Relaxed structures from a DFT study of these cases:
- an O vacancy near the interface of amorphous HfO2 on amorphous InGaZn4O7
- an O vacancy with added 2 H near the interface of amorphous HfO2 on amorphous InGaZn4O7

They can include metastable forms and reference structures, such as a clean host or a free molecule. Learned potentials proposed many of the starting structures, and made any amorphous part.

A periodic cell (Ga11H2Hf40In11O156Zn44, charge +4), relaxed in r2SCAN:
264
Lattice="11 0 0 0 11 0 0 0 26.5684" pbc="T T T"
O 4.366 8.559 0.107
O 10.935 7.067 0.542
O 2.941 6.409 0.625
In 1.49 2.47 0.836
O 6.742 8.893 0.9
O 9.7 9.44 0.856
Zn 0.134 10.737 1.018
Zn 7.31 7.039 1.07
O 6.145 5.477 1.332
Zn 5.926 1.71 1.403
O 1.326 4.426 1.449
Zn 2.797 8.304 1.358
O 1.816 9.896 1.488
O 5.171 10.908 1.513
In 7.965 10.425 1.572
Zn 4.384 5.952 1.943
O 10.872 1.499 1.996
Zn 3.317 10.977 2.075
Zn 10.179 7.889 2.155
O 7.787 1.333 2.347
O 2.621 1.762 2.447
Zn 5.496 9.09 2.484
O 8.912 4.01 2.566
Zn 6.934 4.241 2.626
Ga 9.307 2.247 2.733
O 5.449 3.066 2.689
O 8.436 7.157 2.735
O 4.174 7.753 2.823
Zn 1.487 5.104 3.192
O 3.455 5.35 3.625
O 0.138 6.439 3.631
O 7.049 9.843 3.569
Zn 0.981 1.696 3.704
In 3.713 3.096 3.721
O 10.251 9.086 3.901
O 4.019 10.488 3.923
In 9.079 5.57 3.986
Zn 5.808 0.188 4.323
Zn 8.199 8.519 4.348
O 1.7 3.408 4.37
O 9.954 1.734 4.483
Ga 3.61 7.034 4.504
O 7.142 4.684 4.573
O 2.194 8.3 4.738
Zn 10.096 10.819 4.741
Ga 0.401 7.88 4.757
O 4.926 1.939 5.13
Ga 2.784 10.017 5.128
O 1.299 0.244 5.198
Zn 6.292 3.223 5.391
O 8.202 7.039 5.607
O 10.04 4.792 5.736
O 4.993 7.289 5.682
Zn 1.046 4.516 5.822
Zn 6.473 6.046 5.835
Zn 9.566 2.909 6.041
O 9.018 10.229 6.243
O 2.284 5.895 6.322
O 6.149 10.729 6.306
O 10.951 7.774 6.534
Zn 5.501 8.9 6.591
Zn 4.601 0.96 6.778
Ga 1.139 1.273 6.751
O 7.843 2.223 6.758
O 3.632 9.858 6.791
O 0.423 2.932 6.938
O 5.538 4.525 6.903
Ga 7.764 0.327 6.967
In 9.474 6.316 7.13
Zn 3.801 5.234 7.334
Zn 10.358 9.425 7.463
O 2.766 1.156 7.658
Zn 1.643 7.147 7.715
O 10.982 0.318 7.861
O 7.96 5.247 8.161
O 6.454 8.094 8.212
In 6.79 3.435 8.28
O 5.332 1.882 8.439
Ga 2.714 10.334 8.403
Zn 0.773 4.044 8.575
O 0.006 5.853 8.63
O 1.527 8.909 8.559
O 2.737 4.086 8.763
O 3.543 6.712 8.8
O 7.593 10.96 8.828
Zn 3.493 2.371 9.106
O 9.712 8.393 9.097
Zn 4.644 8.207 9.199
Ga 0.233 1.069 9.532
In 6.713 6.182 9.509
Zn 5.743 0.357 9.557
In 7.793 8.991 9.634
O 4.239 10.089 9.57
O 0.086 2.796 9.867
O 1.787 0.154 9.96
O 7.72 2.985 10.212
O 5.489 4.559 10.162
Ga 10.262 6.445 10.239
Zn 8.294 1.158 10.277
In 0.419 9.369 10.316
In 3.478 5.288 10.363
O 9.994 0.131 10.598
O 5.913 7.724 10.668
O 8.434 6.375 10.821
O 3.926 1.866 10.963
Zn 5.839 2.717 11.183
O 0.353 7.535 11.232
Zn 8.615 4.312 11.339
O 6.564 0.757 11.36
O 10.49 4.925 11.461
In 3.451 10.816 11.505
Zn 0.586 3.354 11.622
O 8.068 9.271 11.697
O 2.44 4.255 11.906
O 3.571 6.682 12.053
O 1.711 9.782 12.165
Ga 5.108 7.644 12.317
Zn 2.003 7.882 12.316
Zn 9.295 10.7 12.363
Zn 2.803 2.341 12.519
Zn 8.2 7.485 12.556
O 4.701 9.419 12.567
Zn 6.514 10.253 12.643
H 7.726 1.554 12.825
H 4.65 3.941 12.852
O 0.881 1.994 12.987
O 5.456 3.468 13.116
Zn 10.907 5.755 13.13
O 8.141 4.061 13.195
O 8.504 1.32 13.357
O 6.38 6.935 13.435
O 3.901 0.721 13.544
Zn 2.741 5.33 13.498
O 1.395 6.858 13.811
Zn 1.042 10.811 13.794
Zn 6.644 5.005 13.936
O 9.501 6.91 13.887
O 10.161 10.016 13.886
O 7.131 9.539 14.34
Ga 8.964 2.954 14.417
O 2.905 3.122 14.41
Zn 10.941 8.28 14.48
Zn 3.833 9.945 14.471
O 10.601 4.336 14.601
Hf 4.612 2.277 14.844
Hf 0.919 2.648 15.037
O 1.837 9.319 14.969
O 4.338 8.234 15.235
O 3.146 5.659 15.302
Hf 8.76 10.141 15.438
O 1.443 0.794 15.468
Hf 6.472 7.853 15.526
O 10.025 1.906 15.555
O 7.342 5.91 15.568
Hf 9.394 5.744 15.661
Hf 2.391 7.485 15.823
O 5.157 3.874 15.987
O 8.33 3.771 16.069
O 0.278 7.14 16.134
O 8.505 8.211 16.127
O 4.867 0.933 16.218
O 7.746 0.626 16.349
O 10.474 9.72 16.487
O 1.677 3.448 16.737
O 6.072 9.271 17.008
Hf 3.33 4.673 17.055
O 5.592 6.719 17.062
Hf 1.346 10.505 17.073
Hf 8.877 2.134 17.407
Hf 6.56 4.896 17.393
O 2.677 9.002 17.39
O 9.51 6.042 17.61
Hf 6.025 0.237 17.657
O 3.003 6.551 17.673
Hf 10.243 8.011 17.748
Hf 4.546 8.202 18.025
O 2.122 0.97 18.126
O 10.401 0.972 18.165
O 10.186 3.507 18.325
O 4.843 4.407 18.428
O 7.587 3.396 18.524
Hf 0.959 2.485 18.572
O 7.753 0.73 18.818
O 0.256 9.588 18.781
O 4.758 10.121 18.83
O 8.699 8.817 18.855
O 7.361 5.995 18.981
O 2.311 4.073 19.106
O 5.285 1.664 19.221
O 0.508 7.124 19.311
Hf 9.067 4.926 19.414
Hf 9.47 10.682 19.639
O 5.466 7.678 19.763
Hf 4.205 3.342 20.066
Hf 7.576 7.767 20.212
Hf 1.649 5.698 20.294
Hf 4.387 0.077 20.506
O 0.744 2.075 20.522
Hf 7.215 2.09 20.499
Hf 1.138 8.848 20.464
O 2.445 10.398 20.555
O 10.83 4.763 20.714
O 2.706 7.516 20.742
O 9.101 1.307 20.813
O 8.51 3.751 20.941
O 8.954 6.528 20.894
O 3.385 1.764 21.132
O 5.855 3.559 21.101
O 10.918 10.426 21.132
O 8.392 9.621 21.238
O 6.238 0.48 21.325
O 3.438 4.922 21.255
Hf 10.209 2.814 21.65
Hf 4.643 7.463 21.671
Hf 1.639 0.773 21.891
O 4.678 9.541 21.866
O 10.982 7.983 22.055
O 6.7 8.052 22.097
O 1.317 5.856 22.377
O 5.695 5.947 22.598
Hf 10.041 6.005 22.582
Hf 6.556 10.064 22.719
O 7.467 2.341 22.752
O 1.562 3.11 22.861
Hf 9.874 9.836 22.858
O 10.835 1.177 22.957
Hf 6.493 4.106 23.016
O 1.649 9.687 22.994
Hf 2.83 4.519 23.17
O 10.223 4.005 23.283
O 8.173 5.47 23.418
O 3.57 7.375 23.387
Hf 1.541 7.666 23.476
O 8.264 10.804 23.624
O 4.568 3.47 23.651
O 8.904 8.104 23.669
O 2.451 0.933 23.775
Hf 7.058 7.09 24.055
O 5.673 0.529 24.231
O 10.941 6.678 24.501
O 6.048 8.868 24.482
Hf 0.454 2.428 24.558
Hf 7.684 1.473 24.669
O 10.756 9.644 24.735
O 2.422 5.666 24.806
Hf 4.063 1.841 24.88
O 7.19 3.578 25.015
Zn 9.098 4.106 24.997
Hf 1.845 10.383 24.992
O 9.493 2.042 25.109
O 5.594 6.061 25.222
O 2.096 8.37 25.313
Hf 3.906 7.104 25.445
O 2.362 2.926 25.513
Hf 9.84 8.057 25.645
O 3.63 0.008 25.83
O 10.934 4.06 25.796
O 8.153 7.004 25.868
O 0.816 0.854 26.026
Hf 5.527 10.13 26.068
O 7.221 0.36 26.343
Zn 5.89 4.369 26.27
O 5.094 2.576 26.408
Hf 1.081 5.603 26.391

A periodic cell (Ga11H2Hf40In11O156Zn44, charge +2), relaxed in r2SCAN:
264
Lattice="11 0 0 0 11 0 0 0 26.5684" pbc="T T T"
O 4.433 8.627 0.065
O 2.99 6.466 0.618
O 10.972 7.134 0.564
In 1.47 2.566 0.847
O 6.793 8.985 0.903
O 9.726 9.504 0.91
Zn 0.123 10.833 1.038
Zn 7.338 7.122 1.11
O 1.906 10.016 1.205
O 6.182 5.56 1.312
Zn 2.88 8.39 1.341
Zn 5.887 1.827 1.458
O 1.307 4.521 1.48
O 5.197 10.999 1.499
In 7.991 10.532 1.593
Zn 4.407 5.967 1.943
O 10.836 1.599 2.017
Zn 3.329 0.082 2.064
Zn 10.155 7.914 2.198
O 7.764 1.46 2.312
O 2.607 1.856 2.465
Zn 5.543 9.175 2.469
O 5.34 3.287 2.581
O 8.873 4.129 2.677
Zn 6.9 4.369 2.701
Ga 9.272 2.366 2.777
O 8.405 7.25 2.794
O 4.242 7.822 2.777
Zn 1.444 5.186 3.247
O 3.424 5.453 3.623
O 7.04 9.959 3.586
Zn 0.957 1.828 3.701
O 0.072 6.49 3.679
In 3.694 3.215 3.754
O 10.242 9.154 3.94
O 3.961 10.546 3.927
In 9.012 5.693 4.132
Zn 5.748 0.216 4.377
O 1.681 3.514 4.445
Zn 8.169 8.642 4.425
O 9.91 1.852 4.514
Ga 3.676 7.132 4.469
O 2.171 8.32 4.55
O 7.055 4.854 4.635
Zn 10.083 10.918 4.727
Ga 0.383 7.928 4.799
O 1.246 0.286 5.049
O 4.989 2.035 5.03
Ga 2.713 10.024 5.108
Zn 6.319 3.34 5.474
O 8.224 7.178 5.685
O 5.02 7.382 5.681
Zn 0.958 4.625 5.941
O 9.972 4.913 5.878
Zn 9.486 3.022 6.101
Zn 6.481 6.123 6.084
O 8.875 10.403 6.16
O 2.22 5.987 6.431
O 5.971 10.828 6.386
Ga 1.149 1.317 6.608
O 0.026 7.903 6.596
Zn 5.327 8.97 6.746
Zn 4.64 1.28 6.774
O 7.706 2.386 6.776
O 3.289 9.53 6.814
O 0.37 2.922 6.938
O 5.319 4.485 6.893
Ga 7.634 0.471 6.973
In 9.419 6.525 7.33
O 2.815 1.147 7.381
Zn 10.121 9.507 7.39
Zn 3.66 5.236 7.467
Zn 1.85 7.495 7.65
O 0.188 0.164 7.7
O 7.605 5.477 7.993
In 6.56 3.608 8.417
O 6.323 8.307 8.353
Ga 2.59 10.41 8.357
O 5.176 1.998 8.539
Zn 0.608 3.84 8.708
O 10.702 5.559 8.724
O 7.626 0.215 8.801
O 9.378 8.336 8.82
O 2.566 4.074 8.944
O 3.495 6.832 8.882
O 1.505 8.98 8.889
Zn 3.272 2.289 9.189
Ga 0.168 0.87 9.409
Zn 4.588 8.337 9.412
O 4.154 10.231 9.489
Zn 5.707 0.493 9.615
In 6.689 6.416 9.597
O 1.984 0.73 9.78
O 10.648 2.545 9.805
In 7.678 9.307 9.848
O 5.322 4.823 10.068
In 10.964 8.881 10.345
O 10.033 10.797 10.333
O 7.337 3.067 10.424
Zn 8.218 1.302 10.466
In 3.255 5.449 10.451
Ga 10.27 5.872 10.454
O 6.019 7.97 10.848
O 8.402 6.057 10.872
O 4.006 1.956 11.135
O 6.759 0.024 11.191
O 0.493 7.054 11.173
Zn 5.545 3.285 11.347
In 3.199 10.888 11.344
Zn 8.421 4.178 11.648
O 8.808 8.879 11.613
O 10.401 4.506 11.712
Zn 10.773 2.594 11.767
O 1.39 9.808 11.907
O 2.228 4.55 12.114
O 3.777 6.628 12.183
Zn 9.467 10.634 12.235
O 9.124 1.589 12.289
Zn 2.652 2.682 12.291
Zn 2.239 8.055 12.274
O 4.013 9.286 12.382
Zn 8.375 7.229 12.511
Ga 5.16 7.819 12.511
O 1.06 1.737 12.945
Zn 6.457 0.516 13.044
Zn 0.536 5.509 13.026
O 5.198 3.918 13.218
H 7.471 9.311 13.277
O 6.592 7.08 13.457
O 8.193 4.064 13.59
Zn 3.471 5.165 13.574
O 4.617 0.676 13.681
Zn 0.992 10.778 13.689
O 1.448 7.153 13.796
Ga 8.136 2.169 13.891
O 9.609 6.606 13.874
O 10.157 9.936 13.906
Zn 6.528 5.094 13.977
O 7.13 9.797 14.048
O 3.01 2.915 14.314
Zn 10.758 8.096 14.326
Zn 4.05 9.991 14.321
O 10.984 4.246 14.61
Hf 4.851 2.415 14.737
O 4.52 8.116 14.74
O 2.201 9.681 14.881
Hf 1.107 2.621 14.962
O 9.371 1.566 15.236
Hf 9.3 5.164 15.314
O 3.077 5.674 15.419
Hf 8.785 10.385 15.409
Hf 2.566 7.643 15.504
O 0.968 0.781 15.552
O 7.277 5.876 15.632
Hf 6.45 7.773 15.616
O 8.394 8.418 16.03
O 5.141 3.905 16.063
O 0.638 7.981 16.176
O 8.195 3.74 16.283
O 7.411 0.545 16.418
O 4.554 1.101 16.471
O 1.899 3.25 16.729
O 10.216 10.007 16.668
H 3.692 1.152 16.948
Hf 1.318 10.254 16.872
O 5.83 9.201 16.965
O 9.802 6.033 17.053
O 5.419 6.648 17.059
Hf 3.39 4.64 17.181
O 2.908 8.827 17.213
Hf 8.741 2.062 17.292
Hf 6.657 4.744 17.44
Hf 10.086 8.004 17.488
Hf 5.929 0.122 17.784
O 2.077 0.721 17.98
O 10.298 3.516 18.057
O 2.97 6.296 18.244
Hf 4.477 8 18.235
O 10.263 1.028 18.27
O 7.297 2.956 18.411
Hf 0.956 2.305 18.489
O 4.919 4.311 18.523
O 0.357 9.381 18.674
O 7.744 5.895 18.756
O 7.637 0.428 18.914
O 8.739 8.722 18.879
O 4.812 9.917 19.037
O 2.367 3.852 19.125
Hf 9.633 5.139 19.182
O 0.231 6.777 19.198
O 5.162 1.522 19.272
Hf 9.447 10.62 19.598
O 5.663 7.446 19.831
Hf 4.232 3.269 20.123
Hf 1.844 5.699 20.07
Hf 7.706 7.696 20.285
Hf 7.283 2.07 20.401
O 8.728 3.703 20.429
Hf 1.153 8.856 20.415
O 0.739 2.01 20.482
Hf 4.427 0.022 20.634
O 2.796 7.593 20.561
O 2.459 10.37 20.602
O 0.037 4.678 20.704
O 9.079 1.187 20.82
O 9.046 6.436 20.937
O 5.935 3.493 21.114
O 10.947 10.403 21.071
O 3.412 1.714 21.249
O 3.547 4.982 21.186
O 8.43 9.55 21.263
O 6.272 0.521 21.415
Hf 10.142 2.791 21.548
Hf 4.742 7.422 21.685
Hf 1.643 0.771 21.912
O 4.77 9.481 21.929
O 0.02 8.019 22.039
O 6.773 8.007 22.141
O 1.429 5.963 22.301
Hf 10.23 5.941 22.508
O 7.819 2.548 22.646
O 5.765 5.924 22.624
Hf 6.691 10.044 22.716
O 10.867 1.188 22.938
O 1.71 3.197 22.894
Hf 9.975 9.899 22.882
Hf 6.557 4.112 23.005
Hf 2.917 4.642 23.129
O 1.629 9.756 23.055
O 10.323 3.987 23.192
O 8.297 5.512 23.447
O 3.601 7.357 23.358
Hf 1.575 7.727 23.48
O 8.354 10.918 23.549
O 4.627 3.513 23.624
O 8.901 8.285 23.768
O 2.377 0.999 23.854
Hf 7.157 7.11 24.106
O 5.768 0.621 24.219
Hf 0.55 2.472 24.512
O 10.974 6.746 24.475
O 6.141 8.923 24.486
Hf 7.775 1.525 24.646
O 2.459 5.705 24.809
O 10.795 9.729 24.8
Hf 4.093 1.914 24.868
Zn 9.167 4.161 24.907
O 7.215 3.596 24.976
O 9.567 2.124 25.094
Hf 1.88 10.436 25.12
O 5.646 6.117 25.23
O 2.147 8.393 25.313
Hf 3.95 7.148 25.444
O 2.424 2.969 25.571
O 0.009 4.13 25.74
Hf 9.877 8.131 25.669
O 3.723 0.066 25.781
O 8.211 7.039 25.917
Hf 5.612 10.207 26.04
O 0.826 0.944 26.066
O 7.343 0.387 26.295
Zn 5.948 4.415 26.274
O 5.145 2.624 26.385
Hf 1.117 5.673 26.397

A periodic cell (Ga11H2Hf40In11O156Zn44, charge +2), relaxed in r2SCAN:
264
Lattice="11 0 0 0 11 0 0 0 26.5684" pbc="T T T"
O 4.407 8.614 0.09
O 2.967 6.462 0.633
O 10.955 7.124 0.557
In 1.486 2.534 0.856
O 6.778 8.976 0.906
O 9.717 9.5 0.893
Zn 7.34 7.118 1.116
Zn 0.132 10.81 1.056
O 6.177 5.56 1.317
O 1.886 9.993 1.317
Zn 2.865 8.375 1.385
Zn 5.892 1.809 1.457
O 1.298 4.493 1.482
O 5.185 10.985 1.523
In 7.985 10.52 1.589
O 10.856 1.583 2.025
Zn 4.411 5.987 1.953
Zn 3.325 0.06 2.116
Zn 10.162 7.92 2.19
O 7.783 1.449 2.315
O 2.621 1.85 2.48
Zn 5.543 9.15 2.489
O 5.374 3.271 2.587
O 8.895 4.124 2.669
Zn 6.922 4.369 2.69
Ga 9.291 2.36 2.772
O 8.415 7.25 2.791
O 4.233 7.812 2.816
Zn 1.454 5.172 3.243
O 3.435 5.437 3.617
O 7.044 9.948 3.582
Zn 0.974 1.831 3.722
In 3.716 3.216 3.746
O 0.094 6.495 3.665
O 10.26 9.156 3.919
O 3.97 10.557 3.978
In 9.04 5.694 4.121
Zn 5.769 0.22 4.367
Zn 8.194 8.656 4.436
O 9.941 1.859 4.511
O 1.705 3.515 4.453
Ga 3.654 7.094 4.521
O 7.087 4.862 4.622
O 2.181 8.328 4.571
Zn 10.12 10.923 4.707
Ga 0.393 7.934 4.787
O 5.012 2.042 5.02
O 1.254 0.281 5.09
Ga 2.724 10.018 5.151
Zn 6.345 3.346 5.452
O 8.26 7.18 5.681
O 5.039 7.381 5.685
Zn 1.016 4.641 5.949
O 10.026 4.926 5.868
Zn 9.533 3.038 6.094
Zn 6.511 6.132 6.066
O 8.892 10.386 6.113
O 2.302 6.034 6.355
O 5.994 10.832 6.382
O 0.056 7.917 6.592
Ga 1.153 1.308 6.651
Zn 4.643 1.28 6.744
O 7.745 2.395 6.738
Zn 5.359 8.973 6.729
Ga 7.673 0.48 6.932
O 5.353 4.505 6.873
O 3.294 9.495 6.86
O 0.412 2.939 6.951
In 9.465 6.526 7.319
O 2.832 1.125 7.408
Zn 10.139 9.526 7.374
Zn 3.695 5.26 7.462
Zn 1.937 7.571 7.586
O 0.141 0.207 7.745
O 7.654 5.478 7.976
O 6.354 8.319 8.335
In 6.601 3.614 8.381
Ga 2.642 10.415 8.427
O 5.22 2.009 8.477
Zn 0.624 3.825 8.737
O 10.716 5.545 8.734
O 7.717 0.226 8.753
O 9.396 8.36 8.812
O 2.585 4.103 8.915
O 3.51 6.852 8.864
O 1.51 9.001 8.883
Zn 3.304 2.316 9.167
Zn 4.632 8.332 9.404
Zn 5.754 0.499 9.519
Ga 0.222 0.873 9.469
O 4.201 10.227 9.539
In 6.741 6.417 9.574
O 2.032 0.719 9.83
In 7.688 9.314 9.831
O 10.662 2.539 9.862
O 5.351 4.858 10.032
In 10.959 8.9 10.307
Zn 8.274 1.325 10.426
O 7.375 3.083 10.389
In 3.301 5.464 10.439
O 10.103 10.813 10.436
Ga 10.296 5.857 10.462
O 6.058 7.941 10.83
O 8.437 6.051 10.875
O 4.048 2.066 11.028
O 6.826 0.031 11.08
O 0.486 7.088 11.152
Zn 5.579 3.324 11.313
In 3.314 10.938 11.446
Zn 8.456 4.17 11.633
O 8.798 8.871 11.623
O 10.446 4.501 11.73
Zn 10.769 2.566 11.842
O 1.582 9.759 11.933
O 2.291 4.597 12.117
O 3.741 6.799 12.152
Zn 2.109 7.922 12.168
O 9.055 1.582 12.334
Zn 2.756 2.7 12.315
Zn 9.388 10.624 12.292
Zn 8.375 7.213 12.515
Ga 5.189 7.909 12.509
O 4.585 9.626 12.511
Zn 6.059 0.112 12.823
O 1.132 1.746 12.963
Zn 0.545 5.479 13.067
O 5.234 3.985 13.16
H 7.517 9.286 13.26
O 4.318 0.901 13.418
O 6.575 7.104 13.478
O 8.211 4.051 13.564
Zn 3.544 5.159 13.588
Zn 1.021 10.787 13.634
Ga 7.907 2.15 13.805
O 1.401 7.16 13.794
Zn 6.559 5.109 13.921
O 9.594 6.558 13.883
O 10.177 9.943 13.942
O 7.179 9.843 13.984
O 3.115 3.076 14.325
Zn 10.707 8.074 14.351
O 0.003 4.203 14.626
Zn 4.107 10.263 14.629
Hf 4.955 2.344 14.754
O 4.511 8.247 14.788
O 2.192 9.835 14.921
Hf 1.287 2.737 14.985
H 10.261 1.279 15.12
O 9.279 1.434 15.201
Hf 9.271 5.101 15.315
O 3.111 5.762 15.423
Hf 2.572 7.729 15.432
Hf 8.722 10.233 15.467
O 0.765 0.946 15.582
O 7.251 5.813 15.634
Hf 6.394 7.707 15.641
O 8.349 8.323 16.009
O 4.81 0.784 16.061
O 5.12 3.841 16.097
O 0.636 7.97 16.157
O 8.181 3.645 16.271
O 7.488 0.463 16.481
O 10.205 9.956 16.702
O 1.924 3.328 16.788
Hf 1.275 10.29 16.881
O 9.779 5.98 17.037
O 5.863 9.129 17.021
O 5.349 6.585 17.052
Hf 3.417 4.708 17.184
O 2.885 8.828 17.186
Hf 8.67 2.009 17.396
Hf 6.639 4.714 17.436
Hf 10.164 7.925 17.546
Hf 5.83 0.112 17.698
O 1.975 0.719 18.013
O 10.245 3.484 18.091
Hf 4.433 7.988 18.236
O 10.223 1 18.298
O 2.959 6.311 18.321
Hf 0.931 2.323 18.502
O 7.275 2.983 18.459
O 4.913 4.337 18.543
O 7.714 5.895 18.742
O 0.427 9.316 18.673
O 7.594 0.477 18.913
O 8.757 8.7 18.875
O 4.727 9.925 18.995
O 0.164 6.714 19.149
O 5.102 1.527 19.214
O 2.337 3.862 19.174
Hf 9.586 5.116 19.195
Hf 9.382 10.615 19.607
O 5.626 7.452 19.831
Hf 4.2 3.275 20.115
Hf 1.81 5.693 20.102
Hf 7.673 7.698 20.273
Hf 7.246 2.066 20.435
O 0.699 2.027 20.492
O 8.685 3.705 20.471
Hf 1.153 8.905 20.461
Hf 4.398 0.034 20.6
O 2.745 7.599 20.615
O 2.43 10.419 20.609
O 10.989 4.688 20.73
O 9.038 1.185 20.845
O 8.998 6.437 20.943
O 5.893 3.485 21.133
O 10.893 10.414 21.065
O 3.396 1.729 21.244
O 3.521 4.99 21.21
O 8.369 9.551 21.251
O 6.224 0.526 21.413
Hf 10.106 2.789 21.57
Hf 4.709 7.411 21.691
Hf 1.623 0.813 21.917
O 4.736 9.48 21.899
O 10.987 8.008 22.036
O 6.737 8.003 22.144
O 1.395 5.943 22.32
Hf 10.187 5.939 22.515
O 5.741 5.92 22.635
O 7.774 2.534 22.667
Hf 6.637 10.038 22.714
O 1.67 3.17 22.892
Hf 9.937 9.895 22.88
O 10.841 1.183 22.958
Hf 6.519 4.107 23.02
O 1.599 9.745 23.02
Hf 2.878 4.62 23.143
O 10.286 3.981 23.213
O 3.578 7.351 23.368
O 8.263 5.504 23.457
Hf 1.548 7.715 23.475
O 8.311 10.906 23.549
O 4.592 3.508 23.642
O 2.389 0.983 23.84
O 8.871 8.276 23.763
Hf 7.123 7.107 24.106
O 5.73 0.618 24.229
Hf 0.505 2.472 24.533
O 10.948 6.742 24.473
O 6.1 8.921 24.49
Hf 7.743 1.515 24.652
O 2.432 5.697 24.82
O 10.775 9.718 24.78
Hf 4.075 1.898 24.879
Zn 9.126 4.162 24.925
O 7.182 3.587 24.991
O 9.533 2.112 25.115
Hf 1.856 10.433 25.079
O 5.616 6.114 25.239
O 2.129 8.403 25.303
Hf 3.92 7.146 25.456
O 2.387 2.963 25.564
O 10.968 4.13 25.748
Hf 9.856 8.122 25.664
O 3.685 0.052 25.801
O 8.191 7.034 25.914
O 0.814 0.92 26.063
Hf 5.577 10.194 26.061
O 7.303 0.386 26.307
Zn 5.917 4.41 26.288
O 5.11 2.619 26.402
Hf 1.096 5.654 26.411
